Relaxed point defects in Sr3W2O9 (C2/c)

Each is one defect in a periodic cell, named by the atoms that it adds and removes. Nearby atoms may have rearranged, and its site needn't be the most stable one. Unless it was free, the lattice is the bulk crystal's, which may come from another functional.

One interstitial Ni atom (NiO54Sr18W12, charge +2, atomic moments summing to 1.9 μB), loosely relaxed in r2SCAN:
85
Lattice="9.6663 0 0.0323 4.8331 8.3768 0.0162 -3.1776 0 13.4064" pbc="T T T"
Ni 7.249 4.186 0.024
Sr 5.608 1.343 0.885
Sr 10.486 4.19 0.863
Sr 5.631 6.988 0.872
O 3.344 0.064 1.19
O 0.823 1.19 1.212
O 8.232 2.923 1.209
O 3.37 5.67 1.213
O 10.495 6.776 1.238
O 7.861 0.04 1.309
O 3.025 2.819 1.267
O 5.695 3.909 1.258
O 7.79 5.563 1.375
W 2.399 1.342 2.099
W 12.07 6.935 2.144
W 7.231 4.054 2.443
O 11.302 5.181 3.222
O 6.481 7.995 3.225
O 6.582 2.424 3.256
O 4.043 1.349 3.372
Sr 8.901 1.292 3.408
Sr 3.967 4.122 3.356
O 3.975 6.951 3.435
Sr 8.855 6.951 3.359
O 1.539 2.431 3.526
O 8.794 4.156 3.503
O 11.147 8.019 3.547
O 6.286 5.195 3.59
W 5.622 1.279 4.673
W 10.53 4.143 4.701
W 5.627 6.964 4.681
O 5.039 2.819 5.43
O 0.209 0.072 5.492
O 7.226 1.149 5.516
O 2.443 3.993 5.53
O 9.896 5.632 5.493
O 7.239 6.751 5.497
O 4.667 0.083 5.626
O 9.549 2.882 5.586
O 4.7 5.692 5.606
Sr 2.436 1.404 5.867
Sr 7.26 4.177 5.944
Sr 12.121 6.964 5.911
Sr -0.801 1.41 7.543
Sr 4.061 4.196 7.51
Sr 8.884 6.969 7.586
O 6.62 2.682 7.848
O 6.654 8.29 7.828
O 8.878 4.381 7.923
O 1.774 5.491 7.868
O 4.095 7.226 7.937
O 4.081 1.622 7.956
O 1.424 2.741 7.961
O 6.281 5.554 8.024
O 11.111 8.302 7.961
W 5.693 1.409 8.772
W 0.791 4.23 8.753
W 5.698 7.095 8.781
O 0.174 0.352 9.909
O 5.034 3.177 9.864
O 9.782 5.94 9.929
O 7.346 1.42 10.018
O 2.524 4.215 9.954
Sr 2.418 7.082 10.046
Sr 2.466 1.423 10.095
Sr 7.353 4.251 10.097
O 7.278 7.023 10.081
O 4.839 0.377 10.228
O 0.016 3.19 10.229
O 4.737 5.947 10.196
W 4.089 4.319 11.01
W -0.751 1.438 11.31
W 8.921 7.031 11.355
O 3.531 2.809 12.08
O 3.459 8.333 12.146
O 0.824 1.599 12.216
O 7.948 2.703 12.241
O 5.625 4.465 12.195
O 3.089 5.451 12.245
O 8.295 5.554 12.187
O 10.497 7.183 12.242
O 7.975 8.309 12.264
Sr 5.688 1.385 12.582
Sr 0.835 4.184 12.589
Sr 5.711 7.031 12.57

One interstitial Ni atom (NiO54Sr18W12, charge +4), relaxed in r2SCAN:
85
Lattice="9.6663 0 0.0323 4.8331 8.3768 0.0162 -3.1776 0 13.4064" pbc="T T T"
Ni 7.279 4.187 0.031
Sr 5.63 1.313 0.884
Sr 10.529 4.19 0.877
Sr 5.66 7.026 0.882
O 8.188 2.974 1.091
O 5.815 3.915 1.136
O 3.316 0.043 1.207
O 0.842 1.289 1.228
O 7.939 0.037 1.319
O 3.117 2.82 1.268
O 7.815 5.481 1.251
O 3.413 5.668 1.251
O 10.533 6.803 1.26
W 2.43 1.375 2.101
W 12.119 6.945 2.154
W 7.254 4.038 2.52
O 6.611 2.462 3.232
O 11.316 5.204 3.247
O 6.45 8.024 3.232
O 4.069 1.336 3.373
Sr 3.957 4.13 3.407
O 8.832 4.155 3.436
Sr 8.877 6.984 3.353
Sr 8.971 1.262 3.466
O 1.602 2.473 3.538
O 6.297 5.24 3.501
O 3.949 6.977 3.505
O 11.152 8.083 3.527
W 5.622 1.236 4.69
W 10.577 4.161 4.719
W 5.653 6.992 4.696
O 5.056 2.814 5.4
O 0.242 0.072 5.549
O 7.244 1.171 5.505
O 9.549 2.895 5.543
O 9.896 5.635 5.491
O 7.274 6.735 5.468
O 2.465 4.03 5.574
O 4.767 5.662 5.584
O 4.682 0.072 5.658
Sr 2.475 1.432 5.889
Sr 12.159 6.951 5.932
Sr 7.251 4.176 5.989
Sr -0.79 1.422 7.542
Sr 4.119 4.198 7.477
Sr 8.899 6.941 7.575
O 6.699 8.297 7.818
O 6.607 2.712 7.887
O 8.904 4.342 7.891
O 1.823 5.478 7.935
O 11.132 8.307 7.924
O 4.095 1.645 7.991
O 1.475 2.741 7.985
O 4.127 7.203 7.96
O 6.32 5.564 8.072
W 5.713 1.386 8.773
W 0.786 4.213 8.751
W 5.749 7.136 8.781
O 0.188 0.33 9.908
O 5.043 3.147 9.947
O 9.734 5.922 9.911
O 7.371 1.406 9.998
Sr 2.394 7.116 9.995
Sr 2.489 1.39 10.109
O 2.5 4.232 10.066
Sr 7.403 4.245 10.074
O 7.243 7.045 10.137
O 4.887 0.345 10.223
O 0.034 3.177 10.221
O 4.731 5.919 10.227
W 4.1 4.343 10.948
W -0.743 1.43 11.314
W 8.941 7.005 11.368
O 3.447 8.331 12.144
O 0.843 1.569 12.203
O 7.967 2.707 12.226
O 3.562 2.893 12.218
O 8.264 5.557 12.203
O 10.535 7.088 12.229
O 5.558 4.46 12.318
O 8.062 8.336 12.269
O 3.188 5.404 12.387
Sr 5.717 1.358 12.575
Sr 0.846 4.183 12.592
Sr 5.75 7.057 12.585

One interstitial Ni atom (NiO54Sr18W12, charge +1, atomic moments summing to 1 μB), loosely relaxed in r2SCAN:
85
Lattice="9.6663 0 0.0323 4.8331 8.3768 0.0162 -3.1776 0 13.4064" pbc="T T T"
Ni 2.248 2.137 0.029
Sr 5.655 6.992 0.85
Sr 5.587 1.438 0.881
Sr 10.314 4.326 1.026
O 0.876 1.237 1.143
O 5.673 4.073 1.167
O 3.379 5.719 1.222
O 10.505 6.819 1.235
O 3.402 0.057 1.298
O 7.87 0.08 1.307
O 8.169 2.9 1.259
O 7.89 5.64 1.317
O 3.275 2.786 1.461
W 7.189 4.173 2.14
W 12.074 6.974 2.151
W 2.429 1.276 2.287
O 6.416 2.501 3.23
O 6.445 8.079 3.229
O 11.307 5.301 3.264
Sr 8.816 1.38 3.384
O 1.425 2.541 3.422
Sr 4.004 4.171 3.413
Sr 8.86 6.925 3.432
O 8.784 4.22 3.457
O 6.265 5.318 3.495
O 3.929 7.015 3.472
O 11.115 8.129 3.51
O 3.874 1.345 3.6
W 5.654 1.346 4.689
W 10.461 4.158 4.676
W 5.605 6.93 4.677
O 0.21 0.068 5.477
O 7.26 1.22 5.525
O 5.041 2.847 5.508
O 2.397 3.962 5.485
O 9.864 5.64 5.528
O 7.224 6.783 5.497
O 4.746 0.087 5.645
O 9.525 2.892 5.594
O 4.67 5.699 5.629
Sr 2.448 1.384 5.912
Sr 7.263 4.177 5.882
Sr 12.072 6.986 5.91
Sr -0.783 1.42 7.53
Sr 4.057 4.181 7.593
Sr 8.866 6.944 7.593
O 6.588 2.704 7.885
O 1.796 5.477 7.868
O 6.287 5.527 7.939
O 6.654 8.259 7.864
O 4.051 1.611 7.951
O 1.454 2.733 7.978
O 8.92 4.387 7.957
O 4.088 7.238 7.976
O 11.043 8.294 7.952
W 5.652 1.41 8.779
W 0.844 4.225 8.799
W 5.702 7.01 8.79
O 7.466 1.271 9.823
O 0.31 0.31 9.96
O 5.008 3.095 9.991
O 9.831 5.874 10.003
Sr 2.448 6.974 10.038
O 7.373 6.953 10.021
Sr 2.519 1.476 10.092
O 2.483 4.191 10.054
Sr 7.287 4.245 10.066
O 4.865 0.362 10.25
O -0.052 3.106 10.196
O 4.843 5.906 10.202
W -0.785 1.379 11.115
W 4.111 4.246 11.345
W 8.895 7.002 11.357
O 7.654 2.588 12.014
O 3.493 8.275 12.044
O 3.438 2.786 12.194
O 3.143 5.537 12.222
O 8.268 5.54 12.213
O 7.927 8.301 12.228
O 0.695 1.74 12.293
O 5.644 4.439 12.283
O 10.469 7.168 12.27
Sr 0.942 4.329 12.497
Sr 5.56 1.38 12.638
Sr 5.681 7.009 12.589

One interstitial Ni atom (NiO54Sr18W12, charge +3, atomic moments summing to 1 μB), loosely relaxed in r2SCAN:
85
Lattice="9.6663 0 0.0323 4.8331 8.3768 0.0162 -3.1776 0 13.4064" pbc="T T T"
Ni 7.249 4.187 0.024
Sr 5.617 1.335 0.887
Sr 10.492 4.186 0.866
Sr 5.63 7.017 0.881
O 8.167 2.972 1.078
O 3.312 0.062 1.186
O 0.813 1.262 1.23
O 5.766 3.925 1.171
O 3.388 5.667 1.232
O 10.51 6.79 1.241
O 7.897 0.037 1.305
O 3.055 2.827 1.267
O 7.795 5.573 1.406
W 2.404 1.361 2.096
W 12.087 6.943 2.143
W 7.245 4.08 2.483
O 6.593 2.447 3.215
O 11.306 5.188 3.231
O 6.464 8.007 3.228
O 4.07 1.341 3.347
Sr 8.922 1.283 3.447
Sr 3.949 4.119 3.373
O 8.829 4.101 3.438
Sr 8.865 6.981 3.355
O 3.971 6.963 3.46
O 11.157 8.042 3.536
O 1.584 2.441 3.55
O 6.273 5.184 3.587
W 5.623 1.275 4.659
W 10.545 4.145 4.703
W 5.622 6.984 4.694
O 5.039 2.825 5.401
O 0.22 0.083 5.522
O 7.232 1.171 5.497
O 9.871 5.626 5.474
O 7.244 6.74 5.48
O 4.673 0.091 5.622
O 9.547 2.884 5.57
O 2.443 4.019 5.552
O 4.708 5.695 5.608
Sr 2.448 1.418 5.89
Sr 12.118 6.963 5.906
Sr 7.251 4.165 5.962
Sr -0.798 1.41 7.547
Sr 4.069 4.208 7.492
Sr 8.871 6.955 7.563
O 6.612 2.678 7.845
O 6.647 8.282 7.831
O 8.877 4.355 7.902
O 1.773 5.49 7.884
O 11.1 8.29 7.932
O 4.077 1.633 7.974
O 1.449 2.748 7.98
O 4.088 7.203 7.956
O 6.281 5.547 8.052
W 5.699 1.389 8.759
W 0.775 4.228 8.751
W 5.697 7.098 8.795
O 0.164 0.33 9.919
O 5.047 3.189 9.867
O 9.737 5.931 9.904
O 7.349 1.41 9.993
O 2.491 4.271 10.016
Sr 2.399 7.09 10.007
Sr 2.455 1.392 10.098
Sr 7.371 4.254 10.08
O 7.251 7.031 10.106
O 4.856 0.365 10.226
O 0.013 3.184 10.221
O 4.727 5.925 10.238
W 4.075 4.292 10.97
W -0.767 1.431 11.311
W 8.916 7.012 11.357
O 3.525 2.8 12.048
O 3.423 8.336 12.149
O 0.81 1.584 12.213
O 7.931 2.706 12.221
O 8.265 5.546 12.187
O 10.507 7.111 12.224
O 5.554 4.449 12.282
O 8.007 8.311 12.267
O 3.152 5.401 12.375
Sr 5.69 1.355 12.573
Sr 0.828 4.187 12.588
Sr 5.702 7.039 12.566
